Relaxed structures from a DFT study of these cases:
- tetrakis(dimethylamido)hafnium adsorbed on a full inhibitor layer of butylamine (bound by BuNH2 + OH* → C4H10N* + H2O; 4.2 per nm²) on amorphous HfO2 with 6.7 OH per nm²
- the reaction Hf(NMe2)4 → HfC8H24N4(H)* (in which the surface's O-H bond parts, with what it took from the surface in brackets; Hf(NMe2)4 = tetrakis(dimethylamido)hafnium) at a full inhibitor layer of butylamine (bound by BuNH2 + OH* → C4H10N* + H2O; 4.2 per nm²) on amorphous HfO2 with 6.7 OH per nm²
- the reaction [C4H9N]H* + Hf(NMe2)4 → [C4H9N]Hf(NMe2)3* + HNMe2 (Hf(NMe2)4 = tetrakis(dimethylamido)hafnium) at a full inhibitor layer of butylamine (bound by BuNH2 + OH* → C4H10N* + H2O; 4.2 per nm²) on amorphous HfO2 with 6.7 OH per nm²
- the reaction O-H* + Hf(NMe2)4 → O-Hf(NMe2)3* + HNMe2 (Hf(NMe2)4 = tetrakis(dimethylamido)hafnium) at a full inhibitor layer of butylamine (bound by BuNH2 + OH* → C4H10N* + H2O; 4.2 per nm²) on amorphous HfO2 with 6.7 OH per nm²
- tetrakis(dimethylamido)hafnium adsorbed on a full inhibitor layer of butylamine (bound by BuNH2 + OH* → C4H10N* + H2O; 4.2 per nm²), less one molecule per cell, on amorphous HfO2 with 6.7 OH per nm²
- the reaction O-H* + Hf(NMe2)4 → O-Hf(NMe2)3* + HNMe2 (Hf(NMe2)4 = tetrakis(dimethylamido)hafnium) at a full inhibitor layer of butylamine (bound by BuNH2 + OH* → C4H10N* + H2O; 4.2 per nm²), less one molecule per cell, on amorphous HfO2 with 6.7 OH per nm²
- the reaction Hf(NMe2)4 → HfC8H24N4(H)* (in which the surface's O-H bond parts, with what it took from the surface in brackets; Hf(NMe2)4 = tetrakis(dimethylamido)hafnium) at a full inhibitor layer of butylamine (bound by BuNH2 + OH* → C4H10N* + H2O; 4.2 per nm²), less one molecule per cell, on amorphous HfO2 with 6.7 OH per nm²
- the reaction [C4H10N]* + Hf(NMe2)4 → NMe2* + [C4H10N]Hf(NMe2)3 (Hf(NMe2)4 = tetrakis(dimethylamido)hafnium) at a full inhibitor layer of butylamine (bound by BuNH2 + OH* → C4H10N* + H2O; 4.2 per nm²), less one molecule per cell, on amorphous HfO2 with 6.7 OH per nm²

They can include metastable forms and reference structures, such as a clean host or a free molecule. Learned potentials proposed many of the starting structures, and made any amorphous part.

A slab (C14H46Hf28N4O59), relaxed in r2SCAN+rVV10 with the first 49 atoms held:
151
Lattice="11.0452 0 0 -0.3012 10.8186 0 0 0 32.5" pbc="T T F"
H 3.936 6.808 6
O 4.147 7.473 6.655
H 0.503 1.544 7.021
H 2.618 3.776 7.005
O 1.034 0.885 7.479
O 1.971 3.436 7.627
H 6.892 8.544 7.691
O 1.544 9.102 7.869
O 9.528 8.735 8.066
Hf 3.057 7.979 8.209
H 4.377 10.627 8.22
O 2.018 6.307 8.3
O 4.565 9.685 8.312
O 6.901 8.257 8.61
Hf -0.088 9.996 8.559
O 10.165 4.413 8.75
Hf 2.333 1.742 8.914
O 4.261 1.958 8.916
Hf 1.026 4.792 8.981
H 6.879 6.044 8.958
O 9.872 0.572 9.287
O 6.962 5.309 9.578
O 7.571 2.533 9.751
Hf 8.725 8.243 9.782
O 1.72 0.124 9.932
Hf 5.617 9.168 10.042
O 1.548 3.061 10.13
Hf 8.717 4.309 10.109
O 3.958 7.954 10.117
Hf 5.618 2.347 10.356
O 9.403 6.454 10.389
O 10.53 9.066 10.431
O 5.564 0.263 10.567
Hf 8.797 1.012 10.78
O 7.66 9.826 10.836
O 0.983 5.385 10.872
O 5.046 4.194 10.951
O 6.887 7.56 10.973
O 9.74 2.813 11.216
Hf 6.206 5.764 11.69
O 1.466 8.172 11.661
Hf 0.733 10.249 11.7
Hf -0.152 6.857 11.828
Hf 0.517 3.438 11.92
O 7.726 4.499 11.956
O 4.279 2.079 12.061
O 6.846 1.814 12.203
Hf 3.387 7.977 12.179
O 5.192 9.052 12.168
O 9.982 0.183 12.252
O 4.171 6.119 12.347
O 1.01 1.498 12.357
O 2.794 10.193 12.54
Hf 5.152 0.292 12.632
O 10.279 5.034 12.59
Hf 4.044 3.958 12.816
O 9.405 8.105 12.791
Hf 7.373 8.68 12.752
O 2.074 4.025 13.167
O 6.735 6.886 13.462
O 6.708 10.461 13.481
Hf 7.469 3.153 13.588
O 5.794 4.314 13.637
O 0.445 9.919 13.726
O 0.397 6.854 13.895
Hf 10.79 1.073 13.99
O -0.045 3.155 14.209
O 3.006 8.124 14.246
O 8.86 1.753 14.255
O 4.474 0.053 14.54
Hf 10.242 5.133 14.574
Hf 10.152 8.616 14.736
O 8.294 4.695 14.849
Hf 2.247 10.099 14.756
O 3.856 2.786 14.865
O 7.927 8.745 14.869
H 5.679 5.026 15.017
Hf 7.898 0.158 15.134
O 1.566 1.236 15.098
O 6.55 1.893 15.06
Hf 1.889 3.351 15.12
O 3.23 5.257 15.18
Hf 1.895 6.814 15.337
Hf 7.494 6.67 15.389
O 9.612 10.527 15.374
O 9.518 6.835 15.583
O 0.751 5.016 15.834
O 0.957 8.623 15.849
O 5.812 5.475 15.92
Hf 4.84 1.458 15.957
O 6.202 10.761 16.672
N 3.061 10.736 16.822
H 9.207 2.389 16.93
H 7.204 3.245 16.986
Hf 4.159 4.965 17.023
H 6.097 9.859 17.012
H 3.596 9.92 17.128
O 2.537 3.54 17.223
O 2.784 6.654 17.219
N 7.153 7.394 17.315
H 8.733 8.75 17.455
N 5.21 3.023 17.572
H 1.073 10.548 17.555
H 1.788 3.95 17.675
C 2.329 0.188 17.844
H 9.325 0.826 17.766
H 2.154 1.266 17.882
C 9.501 1.902 17.866
C 6.639 3.275 17.919
H 6.54 6.848 17.914
H 10.583 2.027 17.969
H 9.446 6.364 18.02
H 2.574 7.088 18.048
C 8.169 8.07 18.109
H 6.764 4.294 18.31
H 4.722 2.72 18.417
H 4.536 7.83 18.463
H -0.168 8.363 18.486
H 6.993 1.274 18.631
C 9.162 7.109 18.771
C 7.224 2.3 18.931
N 4.667 5.765 18.911
H 7.719 8.716 18.882
H 0.653 6.049 18.992
C 8.741 2.464 19.063
H 8.981 3.526 19.192
H 2.489 9.41 19.199
C 2.402 10.506 19.227
C 4.604 7.158 19.319
C 10.428 7.774 19.296
H 3.697 0.065 19.506
H 8.654 6.565 19.579
C 0.394 6.747 19.795
H 6.748 2.467 19.905
H 4.924 3.917 19.923
H 5.508 7.448 19.877
H 0.382 10.609 19.938
H 9.084 1.958 19.97
H 3.755 7.358 19.997
C 4.977 4.989 20.101
H 1.317 7.217 20.149
H 10.185 8.478 20.1
C 1.68 0.085 20.283
H 1.662 1.178 20.369
H 5.985 5.212 20.489
H -0.01 6.159 20.623
H 4.268 5.216 20.912
H 1.632 9.191 21.583
C 1.659 10.281 21.643
H 2.649 10.566 22.009
H 0.925 10.591 22.389

A molecule (C10H28HfN4), relaxed in r2SCAN+rVV10:
43
C10H28HfN4
C -0.345 4.535 -0.054
C -0.641 3.667 -1.269
C -0.542 2.18 -0.959
C -0.852 1.292 -2.155
N -0.646 -0.114 -1.84
H -0.413 5.598 -0.29
H -1.049 4.327 0.755
H 0.66 4.341 0.328
H -1.644 3.89 -1.647
H 0.054 3.915 -2.079
H -1.222 1.93 -0.137
H 0.473 1.957 -0.596
H -1.888 1.484 -2.471
H -0.213 1.602 -2.995
H -0.902 -0.698 -2.628
Hf 0.017 -0.977 -0.114
C 0.683 -3.798 -1.028
N -0.273 -2.984 -0.305
C -1.316 -3.789 0.292
H 0.209 -4.343 -1.857
H 1.479 -3.178 -1.452
H 1.158 -4.548 -0.376
H -2.015 -3.164 0.851
H -0.906 -4.535 0.99
H -1.889 -4.34 -0.469
C 2.947 0.18 -0.661
N 2 -0.6 0.098
C 2.624 -1.31 1.198
H 2.447 0.675 -1.496
H 3.751 -0.447 -1.075
H 3.427 0.953 -0.043
H 3.409 -1.999 0.852
H 3.083 -0.623 1.924
H 1.884 -1.911 1.744
C -2.44 -0.267 1.451
N -0.994 -0.275 1.509
C -0.497 0.4 2.685
H -2.797 -0.726 0.521
H -2.89 -0.824 2.286
H -2.847 0.756 1.483
H 0.595 0.39 2.701
H -0.822 1.452 2.716
H -0.854 -0.076 3.61
